Relaxed structures from a DFT study of an N dangling bond (backed by two Si and one Ga) near the interface of Si3N4 on the polar faces of GaN

They can include metastable forms and reference structures, such as a clean host or a free molecule. Learned potentials proposed many of the starting structures, and made any amorphous part.

A reaction's end (Ga75H22N146Si50, charge +1), relaxed in r2SCAN:
293
Lattice="11.4786 0 0 -0.4415 11.4701 0 -0.2932 -0.2245 23.9293" pbc="T T T"
H 7.243 10.304 0.027
N 10.156 1.232 0.45
N 0.029 6.63 0.545
N 9.179 4.405 0.689
N 1.683 0.435 0.842
N 6.989 1.967 0.799
N 3.836 2.715 0.844
N 0.758 3.567 0.84
N 6.128 4.981 0.768
N 2.164 8.859 0.835
N 10.536 9.637 0.788
N 4.299 11.092 0.788
N 3.054 5.777 0.865
N 8.301 7.356 0.931
N 5.262 8.08 0.898
N 7.415 10.405 1.016
Ga 8.733 2.5 1.259
Ga 9.23 10.972 1.324
Ga 0.401 1.68 1.365
Ga 5.689 3.172 1.415
Ga 10.947 4.875 1.424
Ga 4.747 6.264 1.418
Ga 1.782 7.031 1.369
Ga 10.132 7.842 1.353
Ga 0.839 10.185 1.39
Ga 6.527 0.275 1.454
Ga 3.368 0.903 1.462
Ga 2.58 4.088 1.47
Ga 7.842 5.562 1.465
Ga 3.914 9.339 1.498
Ga 6.995 8.616 1.563
N 0.352 1.744 3.342
N 8.793 2.507 3.275
N 10.964 4.835 3.344
N 10.103 7.849 3.315
N 9.217 10.94 3.303
N 6.53 0.2 3.406
N 3.47 0.951 3.41
N 5.651 3.263 3.374
N 2.566 4.005 3.412
N 7.872 5.551 3.385
N 4.811 6.319 3.388
N 1.689 7.092 3.355
N 3.906 9.367 3.416
N 0.812 10.126 3.365
N 7 8.615 3.468
Ga 1.678 0.453 3.991
Ga 10.088 1.24 3.995
Ga 7.01 1.999 3.964
Ga 3.897 2.737 4.031
Ga 0.799 3.512 4.002
Ga 9.207 4.27 3.986
Ga 6.099 5.032 4.023
Ga 3.021 5.81 3.985
Ga -0.055 6.604 4.019
Ga 8.349 7.337 4.019
Ga 2.118 8.865 4.023
Ga 10.528 9.649 3.978
Ga 7.453 10.43 4.009
Ga 5.226 8.086 4.059
Ga 4.34 11.16 4.058
N 7.005 1.991 5.937
N 9.212 4.278 5.941
N 10.526 9.651 5.941
N 1.684 0.461 5.966
N 10.09 1.228 5.963
N 3.899 2.746 5.983
N 0.805 3.514 5.961
N 6.112 5.036 5.967
N 3.018 5.809 5.952
N -0.069 6.585 5.968
N 8.341 7.347 5.962
N 5.223 8.099 5.995
N 2.126 8.879 5.974
N 7.451 10.418 5.963
N 4.339 11.163 6.004
Ga 6.556 0.212 6.598
Ga 3.442 0.969 6.621
Ga 0.377 1.734 6.625
Ga 8.76 2.497 6.589
Ga 5.67 3.247 6.592
Ga 2.574 4.028 6.599
Ga 10.976 4.792 6.594
Ga 7.882 5.556 6.565
Ga 4.78 6.304 6.598
Ga 1.709 7.09 6.594
Ga 10.101 7.881 6.6
Ga 7.001 8.627 6.574
Ga 3.891 9.374 6.611
Ga 0.807 10.155 6.621
Ga 9.213 10.915 6.609
N 8.757 2.502 8.549
N 5.664 3.24 8.548
N 7.878 5.569 8.509
N 4.785 6.294 8.549
N 1.714 7.094 8.54
N 6.994 8.63 8.521
N 6.545 0.199 8.564
N 3.442 0.971 8.582
N 0.387 1.731 8.607
N 2.574 4.024 8.562
N 10.988 4.794 8.555
N 10.107 7.908 8.555
N 3.889 9.361 8.555
N 0.817 10.156 8.598
N 9.213 10.915 8.575
Ga 9.201 4.305 9.132
Ga 6.123 5.023 9.15
Ga -0.055 6.607 9.137
Ga 8.332 7.361 9.117
Ga 5.231 8.087 9.137
Ga 10.084 1.233 9.195
Ga 6.989 1.982 9.186
Ga 3.894 2.755 9.211
Ga 0.833 3.518 9.237
Ga 3.01 5.806 9.196
Ga 2.132 8.864 9.222
Ga 7.441 10.4 9.179
Ga 4.315 11.145 9.171
Ga 1.706 0.448 9.287
Ga 10.546 9.683 9.276
N 8.343 7.383 11.039
N 10.061 1.25 11.146
N 9.193 4.344 11.074
N 6.135 4.99 11.106
N 3.002 5.808 11.146
N -0.061 6.639 11.066
N 5.244 8.053 11.078
N 4.275 11.098 11.113
N 6.99 1.963 11.165
N 3.892 2.762 11.173
N 0.826 3.532 11.246
N 2.143 8.838 11.184
N 7.43 10.395 11.152
N 1.721 0.437 11.289
N 10.558 9.745 11.317
Ga 10.967 4.872 11.633
Ga 6.478 0.151 11.708
Ga 8.763 2.563 11.692
Ga 7.855 5.637 11.699
Ga 4.793 6.259 11.701
Ga 10.09 7.904 11.727
Ga 6.994 8.593 11.7
Ga 3.93 9.286 11.749
Ga 5.663 3.225 11.767
Ga 1.677 7.058 11.816
Ga 9.13 10.994 11.843
Ga 3.501 0.972 11.853
Ga 0.35 1.718 11.857
Ga 2.604 4.06 11.917
Ga 0.929 10.107 12.013
H 0.184 1.543 13.398
N 6.096 -0.044 13.538
H 3.869 1.151 13.459
N 8.94 2.954 13.579
N 10.795 5.2 13.608
N 8.079 5.778 13.636
N 5.017 6.102 13.599
N 9.993 7.821 13.63
N 6.98 8.285 13.595
N 1.399 7.127 13.745
N 4.053 8.679 13.747
N 5.571 3.133 13.85
N 2.951 4.277 13.794
N 9.021 -0.03 13.935
H 0 4.537 13.999
Si 9.17 4.584 13.995
N 1.561 9.813 13.966
H 6.547 3.362 14.065
H 4.261 9.618 14.124
Si 8.396 7.435 14.15
Si 5.489 7.612 14.196
Si 4.561 4.647 14.346
Si -0.216 6.856 14.268
H 0.451 2.652 14.433
Si 5.539 1.298 14.529
Si 2.384 8.337 14.487
H 9.319 10.935 14.477
Si 6.94 11.153 14.617
Si 8.832 1.655 14.675
N 0.556 3.395 15.136
N 7.241 1.372 15.242
Si 2.19 3.905 15.262
Si 0.882 10.591 15.257
N 1.496 0.802 15.505
N 10.654 10.632 15.689
N 3.356 2.721 15.84
N 9.186 4.378 15.776
N 4.638 0.437 15.897
N 10.072 1.84 15.908
N 5.687 7.639 15.908
N 8.463 7.855 15.86
N 6.58 10.165 15.933
N -0.413 6.762 16.015
H 8.347 3.878 16.081
N 4.712 4.812 16.081
Si 10.687 3.405 16.192
N 2.794 8.033 16.176
Si -0.123 0.785 16.29
Si 3.004 1.161 16.279
H 9.217 5.234 16.34
N 1.957 5.247 16.395
Si 7.028 8.58 16.449
Si 9.798 7.594 16.908
Si 4.368 7.918 16.905
N 1.283 10.025 16.9
Si 5.258 10.853 16.922
H 6.392 2.002 17.044
Si 4.529 3.319 16.973
Si 3.456 5.38 17.205
Si 0.516 5.76 17.155
Si -0.365 10.193 17.314
N 4.241 9.566 17.534
N 11.071 4.203 17.606
Si 2.505 9.16 17.61
N 5.691 2.342 17.707
H 6.817 6.029 17.832
N 2.583 1.341 17.926
N 10.3 8.911 17.95
N -0.155 0.317 18.009
N 9.397 6.416 18.078
N 4.067 6.684 18.102
N 6.842 0.109 18.173
N 3.495 3.984 18.191
N 7.084 8.754 18.159
H 2.061 0.593 18.356
N 0.606 6.745 18.584
Si 7.925 5.987 18.802
Si 2.671 2.717 18.939
Si 7.362 10.352 18.885
H 8.642 2.155 18.985
N 9.647 2.2 19.115
Si 10.06 3.874 19.068
Si 5.898 1.263 19.155
N 8.352 4.415 19.332
N 2.101 8.842 19.34
Si 10.358 0.673 19.434
Si 10.569 6.504 19.372
N 8.972 10.665 19.507
Si 6.497 8.117 19.729
Si 10.102 9.289 19.659
Si 4.276 6.267 19.831
N 4.971 -0.079 19.955
N 1.296 3.016 19.965
Si 1.605 7.261 19.951
N 3.823 2.282 20.112
N 10.935 4.971 20.068
N 5.425 4.889 20.163
N 2.563 5.848 20.27
N 7.494 6.848 20.25
N 9.89 7.757 20.313
N 4.889 7.912 20.278
N 6.636 9.745 20.323
N 6.407 2.467 20.36
Si 7.106 4.041 20.444
N 2.137 0.311 20.509
Si 1.129 4.643 20.62
N -0.034 9.88 20.604
Si 1.714 10.056 20.593
Si 3.771 0.726 20.804
Si 4.895 3.355 20.759
Si 4.775 9.728 20.813
N 10.986 0.919 21.147
Si 1.125 1.587 21.064
H -0.393 10.693 21.124
Si 8.693 7.36 21.479
H 0.162 8.225 21.522
N 0.699 7.358 21.559
N 3.133 9.871 21.682
Si 7.256 10.088 21.924
N 8.359 0.28 22.15
N 7.36 4.3 22.176
N 0.77 4.823 22.323
N 8.205 8.739 22.318
N 4.514 3.629 22.413
N 9.546 6.017 22.362
N 5.525 10.139 22.41
H 7.561 0.815 22.516
N 4.074 0.933 22.477
Si 9.8 1.25 22.516
N 1.673 2.296 22.54
N 10.117 3.027 22.521
H 5.487 6.113 22.562
Si -0.164 6.231 22.657
Si 8.966 4.388 22.844
Si 0.377 3.346 23.049
Si 5.781 4.719 22.951
Si 4.048 10.823 22.97
Si 3.425 2.4 23.055
H 1.93 8.634 23.743
H 10.173 9.399 23.696
H 7.952 7.284 23.849
H 5.006 7.91 23.808

A reaction's end (Ga75H22N146Si50, charge +1), relaxed in r2SCAN:
293
Lattice="11.4786 0 0 -0.4415 11.4701 0 -0.2932 -0.2245 23.9293" pbc="T T T"
H 7.239 10.293 0.025
N 10.158 1.235 0.445
N 0.03 6.633 0.549
N 9.179 4.408 0.689
N 6.988 1.968 0.791
N 3.837 2.719 0.842
N 0.757 3.571 0.841
N 6.128 4.983 0.766
N 2.166 8.86 0.828
N 10.535 9.638 0.78
N 4.298 11.096 0.784
N 1.682 0.442 0.873
N 3.052 5.778 0.893
N 8.299 7.357 0.929
N 5.261 8.082 0.892
N 7.413 10.405 1.012
Ga 8.731 2.502 1.258
Ga 9.227 10.973 1.319
Ga 0.385 1.692 1.37
Ga 5.693 3.174 1.416
Ga 10.943 4.879 1.427
Ga 4.762 6.268 1.42
Ga 1.77 7.041 1.376
Ga 10.127 7.844 1.353
Ga 0.834 10.175 1.386
Ga 6.53 0.276 1.452
Ga 3.383 0.908 1.466
Ga 2.575 4.074 1.476
Ga 7.844 5.563 1.467
Ga 3.916 9.341 1.495
Ga 6.996 8.617 1.565
N 0.352 1.742 3.339
N 8.792 2.505 3.269
N 10.963 4.832 3.343
N 10.102 7.846 3.311
N 9.216 10.938 3.295
N 6.53 0.197 3.401
N 3.47 0.948 3.408
N 5.651 3.259 3.37
N 2.567 4.004 3.41
N 7.871 5.549 3.383
N 4.809 6.315 3.383
N 1.691 7.088 3.352
N 3.907 9.364 3.411
N 0.813 10.124 3.355
N 6.998 8.611 3.466
Ga 1.678 0.45 3.995
Ga 10.084 1.235 3.995
Ga 7.009 1.995 3.968
Ga 3.9 2.734 4.035
Ga 0.798 3.511 4.005
Ga 9.206 4.267 3.989
Ga 6.099 5.028 4.026
Ga 3.022 5.806 3.995
Ga -0.057 6.602 4.021
Ga 8.347 7.334 4.023
Ga 2.121 8.863 4.023
Ga 10.525 9.646 3.976
Ga 7.452 10.427 4.011
Ga 5.226 8.083 4.063
Ga 4.344 11.156 4.061
N 7.004 1.984 5.933
N 9.212 4.272 5.936
N 10.524 9.643 5.932
N 1.685 0.453 5.96
N 10.088 1.22 5.953
N 3.899 2.738 5.979
N 0.808 3.508 5.955
N 6.111 5.028 5.963
N 3.021 5.799 5.953
N -0.067 6.579 5.964
N 8.339 7.339 5.96
N 5.223 8.089 5.994
N 2.128 8.87 5.968
N 7.45 10.411 5.96
N 4.341 11.155 6
Ga 6.557 0.206 6.606
Ga 3.445 0.96 6.626
Ga 0.375 1.728 6.622
Ga 8.759 2.489 6.591
Ga 5.67 3.239 6.599
Ga 2.576 4.017 6.609
Ga 10.977 4.784 6.594
Ga 7.879 5.548 6.571
Ga 4.784 6.293 6.61
Ga 1.711 7.08 6.597
Ga 10.099 7.874 6.601
Ga 7.001 8.622 6.581
Ga 3.893 9.367 6.616
Ga 0.804 10.144 6.617
Ga 9.212 10.908 6.61
N 8.756 2.492 8.54
N 5.662 3.229 8.546
N 10.993 4.784 8.545
N 7.873 5.557 8.507
N 1.72 7.078 8.538
N 10.105 7.896 8.549
N 6.994 8.622 8.524
N 6.546 0.192 8.565
N 3.445 0.958 8.577
N 0.384 1.723 8.588
N 2.58 4.008 8.567
N 4.789 6.277 8.557
N 3.892 9.349 8.554
N 0.812 10.135 8.583
N 9.211 10.904 8.569
Ga 9.203 4.295 9.129
Ga -0.055 6.596 9.134
Ga 8.33 7.346 9.122
Ga 5.233 8.073 9.143
Ga 10.084 1.222 9.194
Ga 6.989 1.979 9.199
Ga 3.902 2.736 9.235
Ga 0.833 3.504 9.24
Ga 6.126 4.999 9.176
Ga 3.015 5.789 9.202
Ga 2.132 8.852 9.217
Ga 7.44 10.394 9.191
Ga 4.318 11.135 9.182
Ga 1.699 0.433 9.266
Ga 10.541 9.673 9.277
N 8.342 7.368 11.038
N 10.065 1.236 11.133
N 9.202 4.338 11.052
N 6.141 4.958 11.129
N -0.056 6.633 11.054
N 5.245 8.03 11.083
N 4.28 11.084 11.119
N 1.697 0.409 11.227
N 6.999 1.961 11.159
N 3.907 2.733 11.188
N 0.835 3.517 11.244
N 3.011 5.787 11.16
N 2.145 8.821 11.179
N 7.425 10.389 11.162
N 10.547 9.731 11.31
Ga 10.967 4.862 11.64
Ga 6.477 0.163 11.712
Ga 8.777 2.559 11.698
Ga 7.868 5.611 11.716
Ga 4.81 6.231 11.708
Ga 10.089 7.889 11.724
Ga 6.998 8.581 11.699
Ga 3.933 9.274 11.737
Ga 0.352 1.694 11.845
Ga 1.677 7.041 11.805
Ga 3.46 0.937 11.875
Ga 5.686 3.191 11.874
Ga 2.622 4.023 11.903
Ga 9.126 10.996 11.862
Ga 0.918 10.099 11.98
H 3.508 0.981 13.437
H 0.244 1.502 13.389
N 9.024 2.945 13.539
N 6.141 0.1 13.556
N 10.808 5.214 13.566
N 8.095 5.78 13.634
N 5.028 6.067 13.619
N 10.003 7.825 13.629
N 6.98 8.269 13.593
N 1.421 7.097 13.745
N 4.063 8.661 13.745
N 2.985 4.305 13.828
N 9.047 -0.005 13.932
N 5.478 3.075 13.868
H -0.01 4.54 13.983
N 1.545 9.775 13.963
Si 9.17 4.569 14.06
Si 8.406 7.42 14.149
H 4.269 9.597 14.13
Si 5.501 7.595 14.2
Si -0.22 6.834 14.265
H 0.493 2.663 14.442
Si 4.663 4.562 14.368
Si 2.393 8.323 14.48
H 9.338 10.958 14.48
Si 5.724 1.477 14.566
Si 6.979 11.208 14.624
Si 8.894 1.724 14.702
N 0.574 3.416 15.133
N 7.333 1.394 15.326
Si 2.158 3.968 15.298
Si 0.89 10.573 15.257
N 1.539 0.781 15.511
N 9.306 4.365 15.72
N 10.67 10.643 15.689
N 4.693 0.534 15.884
N 10.137 1.845 15.92
N 3.294 2.789 15.892
N 5.701 7.647 15.913
N 8.47 7.871 15.857
N 6.58 10.184 15.912
N -0.385 6.81 16.02
N 4.687 4.831 16.104
Si 3.044 1.178 16.247
Si 10.66 3.465 16.171
N 2.815 8.037 16.173
Si -0.086 0.798 16.291
H 9.103 5.133 16.342
N 1.945 5.301 16.409
Si 7.041 8.601 16.44
H 7.35 3.977 16.511
H 6.81 4.477 16.577
Si 9.8 7.594 16.903
Si 4.386 7.939 16.905
N 1.281 10.007 16.9
Si 5.272 10.902 16.895
Si 4.519 3.357 17.01
H 6.401 2.088 17.113
Si 3.44 5.419 17.214
Si 0.486 5.777 17.168
Si -0.366 10.193 17.309
N 4.238 9.605 17.501
N -0.38 4.213 17.624
Si 2.509 9.168 17.614
N 5.636 2.335 17.748
N 2.603 1.354 17.911
H 6.793 6.106 17.887
N -0.125 0.315 18.018
N 10.293 8.919 17.953
N 9.399 6.437 18.095
N 4.068 6.714 18.111
N 6.848 0.129 18.175
N 3.468 4.019 18.211
N 7.082 8.779 18.154
H 1.97 0.646 18.261
N 0.601 6.762 18.604
H 8.748 2.139 18.653
Si 7.928 6.002 18.812
Si 2.661 2.727 18.944
Si 7.368 10.369 18.885
N 9.65 2.209 19.119
Si 10.066 3.89 19.051
Si 5.899 1.258 19.171
N 8.355 4.431 19.339
N 2.116 8.852 19.345
Si 10.366 0.688 19.425
Si 10.563 6.52 19.386
N 8.977 10.681 19.506
Si 6.508 8.133 19.725
Si 10.105 9.302 19.655
Si 4.281 6.285 19.835
N 4.973 -0.075 19.963
N 1.296 3.024 19.976
Si 1.606 7.273 19.956
N 3.817 2.296 20.114
N 10.932 4.981 20.081
N 5.427 4.902 20.163
N 2.568 5.864 20.278
N 7.502 6.87 20.266
N 9.897 7.777 20.332
N 4.898 7.929 20.279
N 6.641 9.761 20.325
N 6.398 2.475 20.367
Si 7.119 4.037 20.442
N 2.139 0.323 20.503
Si 1.126 4.655 20.62
N -0.028 9.89 20.605
Si 1.716 10.067 20.588
Si 3.771 0.738 20.801
Si 4.892 3.371 20.756
Si 4.78 9.733 20.817
N 10.985 0.935 21.142
Si 1.124 1.594 21.063
H -0.388 10.704 21.121
Si 8.695 7.381 21.489
H 0.166 8.236 21.534
N 0.704 7.37 21.572
N 3.132 9.879 21.685
Si 7.26 10.104 21.925
N 8.356 0.296 22.152
N 7.362 4.301 22.178
N 0.777 4.83 22.33
N 8.209 8.759 22.332
N 4.511 3.639 22.414
N 9.547 6.028 22.37
N 5.527 10.148 22.412
H 7.56 0.829 22.523
N 4.074 0.941 22.475
Si 9.798 1.262 22.507
N 1.67 2.294 22.548
N 10.12 3.038 22.523
H 5.491 6.119 22.563
Si -0.164 6.24 22.66
Si 8.967 4.398 22.845
Si 5.786 4.723 22.949
Si 0.374 3.352 23.049
Si 4.049 10.829 22.967
Si 3.427 2.406 23.053
H 1.931 8.63 23.735
H 10.163 9.395 23.688
H 7.948 7.285 23.848
H 5.01 7.913 23.802

A reaction's end (Ga75H22N146Si50, charge +1), relaxed in r2SCAN:
293
Lattice="11.4786 0 0 -0.4415 11.4701 0 -0.2932 -0.2245 23.9293" pbc="T T T"
H 7.248 10.297 0.028
N 10.16 1.231 0.448
N 0.032 6.63 0.548
N 9.182 4.404 0.691
N 1.687 0.433 0.844
N 6.993 1.966 0.801
N 3.838 2.714 0.844
N 0.761 3.567 0.841
N 6.131 4.98 0.768
N 2.168 8.857 0.834
N 10.54 9.635 0.786
N 4.301 11.092 0.788
N 3.058 5.776 0.868
N 8.305 7.355 0.933
N 5.266 8.079 0.898
N 7.418 10.403 1.017
Ga 8.738 2.499 1.254
Ga 9.234 10.972 1.319
Ga 6.529 0.273 1.449
Ga 0.404 1.679 1.361
Ga 5.691 3.171 1.411
Ga 10.95 4.875 1.423
Ga 4.752 6.262 1.416
Ga 1.785 7.03 1.366
Ga 10.135 7.84 1.35
Ga 0.843 10.183 1.387
Ga 3.372 0.902 1.46
Ga 2.583 4.086 1.467
Ga 7.845 5.56 1.463
Ga 3.918 9.338 1.495
Ga 6.999 8.614 1.563
N 0.359 1.742 3.34
N 8.799 2.505 3.274
N 10.97 4.832 3.344
N 10.109 7.847 3.314
N 9.224 10.938 3.3
N 6.535 0.196 3.404
N 3.476 0.948 3.41
N 5.656 3.261 3.373
N 2.573 4.003 3.411
N 7.878 5.549 3.385
N 4.818 6.317 3.388
N 1.696 7.09 3.354
N 3.912 9.364 3.415
N 0.818 10.123 3.363
N 7.005 8.612 3.468
Ga 1.684 0.45 3.986
Ga 10.095 1.237 3.99
Ga 7.015 1.996 3.957
Ga 3.903 2.735 4.028
Ga 0.806 3.509 3.997
Ga 9.214 4.267 3.982
Ga 6.105 5.03 4.02
Ga 3.027 5.807 3.981
Ga -0.048 6.603 4.015
Ga 8.355 7.335 4.016
Ga 2.125 8.862 4.02
Ga 10.535 9.648 3.973
Ga 7.46 10.428 4.004
Ga 5.231 8.083 4.057
Ga 4.346 11.157 4.055
N 7.012 1.986 5.933
N 9.221 4.274 5.939
N 10.535 9.648 5.937
N 1.693 0.457 5.963
N 10.099 1.223 5.958
N 3.907 2.743 5.982
N 0.816 3.51 5.957
N 6.121 5.032 5.968
N 3.027 5.805 5.95
N -0.059 6.583 5.966
N 8.35 7.344 5.963
N 5.231 8.095 5.995
N 2.135 8.875 5.973
N 7.46 10.415 5.96
N 4.347 11.159 6.003
Ga 6.564 0.208 6.593
Ga 3.45 0.965 6.618
Ga 0.386 1.731 6.62
Ga 8.768 2.489 6.579
Ga 5.678 3.241 6.586
Ga 2.583 4.025 6.597
Ga 10.988 4.788 6.584
Ga 7.891 5.552 6.559
Ga 4.788 6.3 6.595
Ga 1.72 7.086 6.591
Ga 10.112 7.879 6.593
Ga 7.008 8.626 6.569
Ga 3.899 9.371 6.609
Ga 0.815 10.152 6.616
Ga 9.222 10.911 6.604
N 8.766 2.492 8.54
N 5.674 3.233 8.545
N 11.005 4.79 8.544
N 7.891 5.565 8.508
N 4.797 6.288 8.549
N 1.729 7.088 8.539
N 7.003 8.629 8.52
N 6.554 0.193 8.56
N 3.452 0.967 8.58
N 0.398 1.727 8.601
N 2.588 4.022 8.564
N 10.122 7.907 8.551
N 3.9 9.355 8.555
N 0.827 10.151 8.595
N 9.222 10.909 8.57
Ga 9.222 4.291 9.105
Ga 6.131 5.012 9.137
Ga -0.042 6.601 9.128
Ga 8.346 7.364 9.096
Ga 5.241 8.082 9.134
Ga 10.097 1.225 9.19
Ga 7 1.974 9.181
Ga 3.904 2.749 9.211
Ga 0.846 3.512 9.234
Ga 3.024 5.802 9.2
Ga 2.141 8.86 9.219
Ga 7.452 10.399 9.179
Ga 4.325 11.141 9.168
Ga 1.717 0.444 9.284
Ga 10.556 9.685 9.274
N 9.221 4.329 11.046
N 8.361 7.384 11.028
N 10.074 1.242 11.137
N 6.162 4.978 11.105
N -0.046 6.634 11.056
N 5.256 8.041 11.081
N 4.284 11.091 11.11
N 7.001 1.952 11.157
N 3.905 2.758 11.176
N 0.841 3.527 11.243
N 3.027 5.806 11.158
N 2.151 8.832 11.182
N 7.441 10.39 11.154
N 1.731 0.432 11.28
N 10.565 9.746 11.319
Ga 10.983 4.866 11.632
Ga 7.905 5.619 11.588
Ga 6.484 0.144 11.714
Ga 8.778 2.551 11.687
Ga 4.82 6.246 11.705
Ga 10.113 7.904 11.706
Ga 7.003 8.591 11.689
Ga 3.936 9.28 11.74
Ga 5.677 3.206 11.77
Ga 1.687 7.053 11.816
Ga 3.506 0.963 11.856
Ga 0.36 1.712 11.857
Ga 2.614 4.054 11.924
Ga 9.135 11 11.862
Ga 0.939 10.106 12.014
H 0.199 1.531 13.393
N 6.09 -0.052 13.54
H 3.842 1.138 13.456
N 8.92 2.944 13.549
N 10.755 5.212 13.572
N 8.066 5.783 13.638
N 5.124 6.06 13.616
N 9.991 7.802 13.609
N 6.978 8.274 13.59
N 1.392 7.119 13.742
N 4.048 8.652 13.742
N 2.949 4.299 13.802
N 9.015 -0.014 13.938
N 5.568 3.12 13.857
H 7.088 5.585 13.896
H -0.059 4.535 14.005
N 1.562 9.808 13.965
H 6.544 3.312 14.106
Si 9.183 4.532 14.089
H 4.256 9.592 14.119
Si 8.42 7.531 14.173
Si 5.481 7.619 14.21
Si -0.218 6.837 14.275
H 0.435 2.662 14.445
Si 4.552 4.624 14.367
Si 5.537 1.285 14.544
Si 2.37 8.329 14.494
H 9.317 10.964 14.489
Si 6.943 11.166 14.621
Si 8.811 1.696 14.713
N 0.529 3.42 15.129
N 7.223 1.365 15.253
Si 2.162 3.909 15.267
Si 0.885 10.594 15.257
N 1.498 0.805 15.5
N 10.659 10.63 15.683
N 3.349 2.731 15.839
N 9.19 4.331 15.752
N 4.628 0.436 15.899
N 10.082 1.833 15.901
N 5.691 7.643 15.914
N 8.47 7.886 15.867
N 6.575 10.168 15.93
N -0.399 6.786 16.015
N 4.709 4.817 16.09
Si 10.606 3.45 16.182
N 2.797 8.034 16.174
Si -0.123 0.793 16.284
Si 2.998 1.169 16.28
H 9.063 5.129 16.363
N 1.948 5.253 16.398
Si 7.024 8.594 16.465
Si 9.807 7.589 16.918
Si 4.366 7.918 16.914
N 1.286 10.028 16.898
Si 5.256 10.86 16.927
Si 4.524 3.323 16.982
H 6.405 2.041 17.06
Si 3.443 5.382 17.21
Si 0.497 5.747 17.161
Si -0.366 10.195 17.309
N 4.241 9.566 17.536
N 11.066 4.204 17.613
Si 2.503 9.164 17.614
N 5.678 2.34 17.715
H 6.807 6.039 17.842
N 2.578 1.346 17.926
N -0.156 0.313 18.004
N 10.304 8.913 17.952
N 9.389 6.428 18.089
N 4.062 6.686 18.105
N 6.844 0.111 18.175
N 3.485 3.988 18.195
N 7.082 8.76 18.167
H 2.05 0.599 18.351
N 0.598 6.743 18.589
H 8.716 2.135 18.698
Si 7.919 5.984 18.804
Si 2.663 2.72 18.943
Si 7.364 10.357 18.893
N 9.639 2.199 19.119
Si 10.055 3.877 19.061
Si 5.9 1.265 19.158
N 8.351 4.418 19.339
N 2.098 8.844 19.341
Si 10.356 0.679 19.428
Si 10.562 6.504 19.38
N 8.973 10.666 19.509
Si 6.497 8.118 19.736
Si 10.104 9.291 19.66
Si 4.274 6.267 19.835
Si 1.6 7.261 19.95
N 4.969 -0.078 19.955
N 1.292 3.019 19.97
N 3.815 2.287 20.116
N 10.926 4.969 20.077
N 5.423 4.892 20.167
N 2.56 5.851 20.272
N 7.494 6.852 20.256
N 9.892 7.762 20.322
N 4.888 7.915 20.279
N 6.634 9.748 20.327
N 6.398 2.465 20.368
Si 7.112 4.028 20.444
N 2.136 0.313 20.51
Si 1.122 4.645 20.621
N -0.034 9.883 20.609
Si 1.712 10.058 20.594
Si 3.77 0.73 20.803
Si 4.892 3.358 20.759
Si 4.773 9.73 20.814
N 10.983 0.929 21.14
Si 1.124 1.591 21.062
H -0.393 10.698 21.125
Si 8.691 7.364 21.482
H 0.16 8.226 21.526
N 0.699 7.361 21.563
N 3.131 9.871 21.684
Si 7.255 10.091 21.928
N 8.358 0.282 22.152
N 7.361 4.295 22.179
N 0.771 4.825 22.327
N 8.202 8.742 22.325
N 4.513 3.631 22.416
N 9.545 6.021 22.368
N 5.524 10.14 22.413
H 7.558 0.822 22.506
N 4.073 0.934 22.477
Si 9.799 1.254 22.508
N 1.672 2.296 22.542
N 10.118 3.029 22.524
H 5.492 6.115 22.566
Si -0.165 6.233 22.657
Si 8.967 4.391 22.844
Si 5.783 4.718 22.949
Si 0.378 3.348 23.049
Si 4.046 10.823 22.969
Si 3.425 2.401 23.053
H 1.935 8.631 23.741
H 10.177 9.396 23.694
H 5.011 7.909 23.808
H 7.955 7.283 23.851
